Relaxed structures from a DFT study of BHOC(CH3)(CHC(CH3)(O)) adsorbed on Rh(111)

They can include metastable forms and reference structures, such as a clean host or a free molecule. Learned potentials proposed many of the starting structures, and made any amorphous part.

A slab (BC5H8O2Rh64), relaxed in rev-vdW-DF2 with the first 32 atoms held:
80
Lattice="10.7803 0 0 -5.3901 9.336 0 0 0 25" pbc="T T F"
Rh 0 1.556 6
Rh 2.695 1.556 6
Rh 5.39 1.556 6
Rh 8.085 1.556 6
Rh -1.347 3.89 6
Rh 1.347 3.89 6
Rh 4.043 3.89 6
Rh 6.738 3.89 6
Rh -2.695 6.224 6
Rh 0 6.224 6
Rh 2.695 6.224 6
Rh 5.39 6.224 6
Rh -4.043 8.558 6
Rh -1.348 8.558 6
Rh 1.348 8.558 6
Rh 4.043 8.558 6
Rh 1.347 0.778 8.2
Rh 4.043 0.778 8.2
Rh 6.738 0.778 8.2
Rh 9.433 0.778 8.2
Rh 0 3.112 8.2
Rh 2.695 3.112 8.2
Rh 5.39 3.112 8.2
Rh 8.085 3.112 8.2
Rh -1.347 5.446 8.2
Rh 1.347 5.446 8.2
Rh 4.043 5.446 8.2
Rh 6.738 5.446 8.2
Rh -2.695 7.78 8.2
Rh 0 7.78 8.2
Rh 2.695 7.78 8.2
Rh 5.39 7.78 8.2
Rh -1.36 7.019 10.329
Rh 4.042 7.022 10.341
Rh -0.016 0.035 10.393
Rh 2.689 0.015 10.364
Rh 1.323 2.343 10.4
Rh 4.033 2.335 10.365
Rh 6.737 2.336 10.362
Rh 9.423 2.347 10.388
Rh -2.675 4.658 10.395
Rh 0.004 4.657 10.368
Rh 2.671 4.66 10.362
Rh 5.387 4.675 10.36
Rh -4.048 7.01 10.361
Rh 1.338 6.992 10.352
Rh 0.009 9.325 10.393
Rh 2.674 9.332 10.397
Rh 2.705 1.577 12.535
Rh 5.375 1.56 12.531
Rh 8.033 1.551 12.523
Rh 4.047 3.892 12.526
Rh 6.711 3.897 12.524
Rh -2.725 6.24 12.526
Rh -0.103 6.231 12.481
Rh 2.774 6.194 12.521
Rh 5.392 6.234 12.53
Rh -4.047 8.555 12.524
Rh -1.397 8.584 12.525
Rh 4.062 8.561 12.522
Rh 0.004 1.564 12.601
Rh -1.355 3.906 12.741
Rh 1.364 3.966 12.679
Rh 1.339 8.527 12.706
B 1.311 6.779 13.937
H 1.347 8.184 14.35
O -0.345 1.854 14.584
C -0.472 4.269 14.719
C 0.997 4.52 14.702
C -1.059 2.954 14.794
O 1.239 5.931 15.017
H 7.861 1.915 15.14
H -1.064 5.08 15.16
H 1.707 2.632 15.48
H 2.933 3.941 15.452
C 8.445 2.746 15.572
C 1.873 3.705 15.628
H 7.824 3.651 15.597
H 8.71 2.459 16.605
H 1.63 3.966 16.675

A slab (BC5H8O2Rh64), relaxed in rev-vdW-DF2 with the first 32 atoms held:
80
Lattice="10.7803 0 0 -5.3901 9.336 0 0 0 25" pbc="T T F"
Rh 0 1.556 6
Rh 2.695 1.556 6
Rh 5.39 1.556 6
Rh 8.085 1.556 6
Rh -1.347 3.89 6
Rh 1.347 3.89 6
Rh 4.043 3.89 6
Rh 6.738 3.89 6
Rh -2.695 6.224 6
Rh 0 6.224 6
Rh 2.695 6.224 6
Rh 5.39 6.224 6
Rh -4.043 8.558 6
Rh -1.348 8.558 6
Rh 1.348 8.558 6
Rh 4.043 8.558 6
Rh 1.347 0.778 8.2
Rh 4.043 0.778 8.2
Rh 6.738 0.778 8.2
Rh 9.433 0.778 8.2
Rh 0 3.112 8.2
Rh 2.695 3.112 8.2
Rh 5.39 3.112 8.2
Rh 8.085 3.112 8.2
Rh -1.347 5.446 8.2
Rh 1.347 5.446 8.2
Rh 4.043 5.446 8.2
Rh 6.738 5.446 8.2
Rh -2.695 7.78 8.2
Rh 0 7.78 8.2
Rh 2.695 7.78 8.2
Rh 5.39 7.78 8.2
Rh 9.422 2.327 10.337
Rh 6.725 7.005 10.34
Rh -0.009 0.034 10.401
Rh 2.691 0.001 10.368
Rh 5.384 0.004 10.365
Rh 8.068 0.002 10.364
Rh 4.04 2.341 10.362
Rh 1.344 2.352 10.37
Rh 6.736 2.36 10.392
Rh -2.668 4.668 10.378
Rh 0.001 4.677 10.364
Rh 2.695 4.67 10.358
Rh 5.404 4.668 10.389
Rh -1.322 6.985 10.385
Rh 1.329 6.991 10.387
Rh 4.034 6.997 10.361
Rh 2.71 1.549 12.521
Rh 8.037 1.501 12.523
Rh 5.373 1.559 12.53
Rh -1.349 3.821 12.539
Rh 4.035 3.893 12.531
Rh 2.691 6.237 12.523
Rh -2.736 6.312 12.513
Rh 5.348 6.255 12.526
Rh 1.313 8.544 12.531
Rh 4.021 8.55 12.525
Rh -4.063 8.576 12.533
Rh -1.363 8.57 12.538
Rh -0.029 1.544 12.6
Rh 1.377 3.895 12.584
Rh 6.719 3.91 12.689
Rh -0.058 6.197 12.829
B -2.602 4.799 13.954
O -0.439 2.904 14.279
H 6.98 4.067 14.341
C 0.677 3.655 14.56
C 0.52 5.114 14.718
C -0.688 5.881 14.886
H 1.873 1.952 15.13
O -1.923 5.204 15.088
H 1.419 5.596 15.116
H -1.47 7.818 15.392
C 1.652 2.97 15.489
H 2.594 3.531 15.562
H 0.299 7.662 15.602
C -0.661 7.14 15.708
H 1.202 2.891 16.495
H -0.827 6.885 16.77

A slab (BC5H8O2Rh64), relaxed in rev-vdW-DF2 with the first 32 atoms held:
80
Lattice="10.7803 0 0 -5.3901 9.336 0 0 0 25" pbc="T T F"
Rh 0 1.556 6
Rh 2.695 1.556 6
Rh 5.39 1.556 6
Rh 8.085 1.556 6
Rh -1.347 3.89 6
Rh 1.347 3.89 6
Rh 4.043 3.89 6
Rh 6.738 3.89 6
Rh -2.695 6.224 6
Rh 0 6.224 6
Rh 2.695 6.224 6
Rh 5.39 6.224 6
Rh -4.043 8.558 6
Rh -1.348 8.558 6
Rh 1.348 8.558 6
Rh 4.043 8.558 6
Rh 1.347 0.778 8.2
Rh 4.043 0.778 8.2
Rh 6.738 0.778 8.2
Rh 9.433 0.778 8.2
Rh 0 3.112 8.2
Rh 2.695 3.112 8.2
Rh 5.39 3.112 8.2
Rh 8.085 3.112 8.2
Rh -1.347 5.446 8.2
Rh 1.347 5.446 8.2
Rh 4.043 5.446 8.2
Rh 6.738 5.446 8.2
Rh -2.695 7.78 8.2
Rh 0 7.78 8.2
Rh 2.695 7.78 8.2
Rh 5.39 7.78 8.2
Rh 9.409 2.346 10.323
Rh 4.046 2.353 10.325
Rh 2.688 0.005 10.374
Rh 5.379 0.01 10.372
Rh 10.775 0.007 10.367
Rh 1.359 2.329 10.387
Rh 6.712 2.328 10.388
Rh 0.03 4.641 10.405
Rh 2.68 4.657 10.375
Rh 5.376 4.669 10.376
Rh 8.08 4.673 10.367
Rh -4.049 7.03 10.408
Rh -1.35 6.997 10.36
Rh 1.34 6.994 10.362
Rh 4.038 6.996 10.366
Rh 2.692 9.334 10.361
Rh -0.06 1.546 12.516
Rh 8.069 1.551 12.522
Rh -1.357 3.872 12.523
Rh 6.756 3.904 12.521
Rh -2.695 6.211 12.538
Rh -0.004 6.207 12.541
Rh 2.669 6.243 12.522
Rh 5.379 6.231 12.53
Rh -1.326 8.493 12.511
Rh 3.999 8.545 12.536
Rh 1.34 8.552 12.525
Rh 2.746 1.516 12.551
Rh 5.372 1.569 12.595
Rh 4.048 3.934 12.58
Rh -4.057 8.548 12.714
Rh 1.33 3.846 12.822
B 1.272 0.943 14.001
O 3.99 1.835 14.287
H -4.042 8.906 14.375
C 3.912 3.182 14.552
C 2.58 3.799 14.701
C 1.305 3.156 14.89
O 1.263 1.754 15.117
H 5.984 3.342 15.13
H 2.63 4.824 15.082
H -0.756 3.487 15.397
C 4.996 3.678 15.483
H 4.997 4.775 15.545
H 0.287 4.925 15.597
C 0.241 3.834 15.71
H 4.827 3.261 16.492
H 0.376 3.567 16.773

A slab (BC5H8O2Rh64), relaxed in rev-vdW-DF2 with the first 32 atoms held:
80
Lattice="10.7803 0 0 -5.3901 9.336 0 0 0 25" pbc="T T F"
Rh 0 1.556 6
Rh 2.695 1.556 6
Rh 5.39 1.556 6
Rh 8.085 1.556 6
Rh -1.347 3.89 6
Rh 1.347 3.89 6
Rh 4.043 3.89 6
Rh 6.738 3.89 6
Rh -2.695 6.224 6
Rh 0 6.224 6
Rh 2.695 6.224 6
Rh 5.39 6.224 6
Rh -4.043 8.558 6
Rh -1.348 8.558 6
Rh 1.348 8.558 6
Rh 4.043 8.558 6
Rh 1.347 0.778 8.2
Rh 4.043 0.778 8.2
Rh 6.738 0.778 8.2
Rh 9.433 0.778 8.2
Rh 0 3.112 8.2
Rh 2.695 3.112 8.2
Rh 5.39 3.112 8.2
Rh 8.085 3.112 8.2
Rh -1.347 5.446 8.2
Rh 1.347 5.446 8.2
Rh 4.043 5.446 8.2
Rh 6.738 5.446 8.2
Rh -2.695 7.78 8.2
Rh 0 7.78 8.2
Rh 2.695 7.78 8.2
Rh 5.39 7.78 8.2
Rh 5.373 0.009 10.35
Rh 6.747 2.332 10.341
Rh -1.342 6.997 10.344
Rh 2.693 0.018 10.365
Rh 10.772 0.012 10.383
Rh -1.335 2.322 10.384
Rh 1.351 2.324 10.417
Rh 4.013 2.321 10.38
Rh -2.694 4.667 10.354
Rh 0.006 4.666 10.363
Rh 2.686 4.671 10.365
Rh 5.381 4.665 10.358
Rh -4.046 7.015 10.364
Rh 1.34 7.026 10.389
Rh 4.034 7.011 10.362
Rh 2.671 9.329 10.389
Rh 5.399 1.635 12.511
Rh 8.081 1.579 12.515
Rh -1.363 3.909 12.523
Rh 1.349 3.917 12.533
Rh 4.035 3.916 12.52
Rh 6.733 3.905 12.522
Rh -2.706 6.217 12.524
Rh -0.01 6.199 12.524
Rh 2.689 6.232 12.538
Rh 5.381 6.227 12.529
Rh -4.05 8.533 12.518
Rh -1.403 8.509 12.517
Rh 4.026 8.546 12.53
Rh -0.023 1.561 12.616
Rh 1.323 8.569 12.707
Rh 2.73 1.547 12.864
B 5.235 0.11 13.954
H 1.067 8.699 14.346
O -0.077 1.634 14.723
C 2.178 0.887 14.799
H -3.294 9.113 14.798
C 3.503 1.414 14.918
O 4.568 0.485 15.114
H 4.772 3.119 15.212
C 0.965 1.482 15.395
H 3.036 3.464 15.428
C 3.822 2.716 15.597
H 3.946 2.545 16.682
C 0.923 1.828 16.852
H 1.325 2.844 16.995
H -0.116 1.819 17.205
H 1.545 1.141 17.443
